Relaxed structures: Im-3m Li(110) on P63mc AlN(11-20)

6 cells of Li(110) on 2 of AlN(11-20), with [1-10] along [0001]; the film is strained by +3.1% and +1.2% in the plane and −2.1% along its normal. The learned potential PET-MAD placed the film on the substrate, for up to three pairs of terminations. DFT then relaxed up to 6 Å on each side of the interface, with the rest of the substrate held and the rest of the film rigid, and the same atoms of each slab alone.

The interface (Al48Li30N48), relaxed in r2SCAN+rVV10:
126
Lattice="4.9718 0 0 0 10.7442 0 0 0 43.2" pbc="T T F"
N 3.107 0.896 7.578
N 0.623 4.478 7.579
N 3.107 6.269 7.578
N 0.623 9.85 7.579
Al 4.869 0.734 7.749
Al 2.385 4.64 7.746
Al 4.869 6.106 7.749
Al 2.385 10.012 7.746
N 0.591 1.79 9.099
Al 2.488 1.804 9.061
Al 0.001 3.568 9.06
N 3.077 3.582 9.097
N 0.591 7.162 9.099
Al 2.488 7.176 9.061
Al 0.001 8.94 9.06
N 3.077 8.954 9.097
N 3.063 0.905 10.654
Al 4.963 0.891 10.673
N 0.577 4.468 10.653
Al 2.478 4.482 10.672
N 3.063 6.277 10.654
Al 4.963 6.263 10.673
N 0.577 9.84 10.653
Al 2.478 9.854 10.672
N 0.582 1.79 12.206
Al 2.478 1.794 12.208
N 3.068 3.582 12.206
Al 4.963 3.579 12.208
N 0.582 7.162 12.206
Al 2.478 7.166 12.208
N 3.068 8.954 12.206
Al 4.963 8.951 12.208
N 3.066 0.895 13.755
Al 4.963 0.895 13.755
N 0.58 4.477 13.755
Al 2.478 4.477 13.755
N 3.066 6.267 13.755
Al 4.963 6.267 13.755
N 0.58 9.849 13.755
Al 2.478 9.849 13.755
N 0.58 1.791 15.306
Al 2.478 1.791 15.306
N 3.066 3.581 15.306
Al 4.963 3.581 15.306
N 0.58 7.163 15.306
Al 2.478 7.163 15.306
N 3.066 8.954 15.306
Al 4.963 8.954 15.306
N 3.066 0.895 16.856
Al 4.963 0.895 16.856
N 0.58 4.477 16.856
Al 2.478 4.477 16.856
N 3.066 6.267 16.856
Al 4.963 6.267 16.856
N 0.58 9.849 16.856
Al 2.478 9.849 16.856
N 0.58 1.791 18.407
Al 2.478 1.791 18.407
N 3.066 3.581 18.407
Al 4.963 3.581 18.407
N 0.58 7.163 18.407
Al 2.478 7.163 18.407
N 3.066 8.954 18.407
Al 4.963 8.954 18.407
N 3.066 0.894 19.964
Al 4.965 0.896 19.965
N 0.576 4.475 19.958
Al 2.472 4.477 19.953
N 3.062 6.269 19.958
Al 4.958 6.267 19.953
N 0.58 9.85 19.964
Al 2.479 9.848 19.965
N 0.579 1.785 21.529
Al 2.478 1.792 21.511
N 3.057 3.581 21.496
Al 4.952 3.578 21.504
N 0.571 7.163 21.497
Al 2.466 7.166 21.504
N 3.064 8.959 21.529
Al 4.963 8.953 21.511
Al 0.003 0.914 23.107
N 3.074 0.878 23.082
N 0.572 4.476 23.052
Al 2.462 4.486 23.056
N 3.058 6.268 23.052
Al 4.947 6.258 23.056
Al 2.489 9.83 23.107
N 0.588 9.866 23.082
Al 2.443 1.877 24.534
N 3.069 3.58 24.536
N 0.583 7.164 24.536
Al 4.929 8.867 24.534
Al 4.901 3.558 24.563
Al 2.415 7.186 24.563
N 0.584 1.8 24.674
N 3.07 8.944 24.674
Li 4.525 0.608 25.991
Li 2.039 10.135 25.992
Li 2.921 4.57 26.175
Li 0.435 6.173 26.175
Li 1.099 2.433 26.586
Li 3.586 8.31 26.586
Li 3.623 2.562 28.41
Li 1.138 8.181 28.411
Li 0.892 4.509 28.534
Li 3.378 6.234 28.534
Li 1.454 0.686 28.631
Li 3.94 10.056 28.631
Li 3.652 0.895 30.959
Li 1.167 2.685 30.959
Li 3.652 4.476 30.959
Li 1.167 6.267 30.959
Li 3.652 8.057 30.959
Li 1.167 9.848 30.959
Li 1.164 0.896 33.339
Li 3.65 2.687 33.339
Li 1.164 4.478 33.339
Li 3.65 6.269 33.339
Li 1.164 8.059 33.339
Li 3.65 9.85 33.339
Li 3.642 0.898 35.669
Li 1.156 2.689 35.669
Li 3.642 4.48 35.669
Li 1.156 6.27 35.669
Li 3.642 8.061 35.669
Li 1.156 9.852 35.669

The strained slab of Im-3m Li(110) alone (Li30), relaxed in r2SCAN+rVV10:
30
Lattice="4.9718 0 0 0 10.7442 0 0 0 23.04" pbc="T T F"
Li 3.358 0.887 6.813
Li 0.872 2.678 6.813
Li 3.358 4.468 6.813
Li 0.872 6.259 6.813
Li 3.358 8.05 6.813
Li 0.872 9.841 6.813
Li 0.88 0.885 9.142
Li 3.366 2.676 9.142
Li 0.88 4.466 9.142
Li 3.366 6.257 9.142
Li 0.88 8.048 9.142
Li 3.366 9.838 9.142
Li 3.37 0.883 11.517
Li 0.884 2.673 11.517
Li 3.37 4.464 11.517
Li 0.884 6.255 11.517
Li 3.37 8.045 11.517
Li 0.884 9.836 11.517
Li 0.881 0.885 13.897
Li 3.367 2.675 13.897
Li 0.881 4.466 13.897
Li 3.367 6.257 13.897
Li 0.881 8.047 13.897
Li 3.367 9.838 13.897
Li 3.359 0.886 16.227
Li 0.873 2.677 16.227
Li 3.359 4.468 16.227
Li 0.873 6.258 16.227
Li 3.359 8.049 16.227
Li 0.873 9.84 16.227
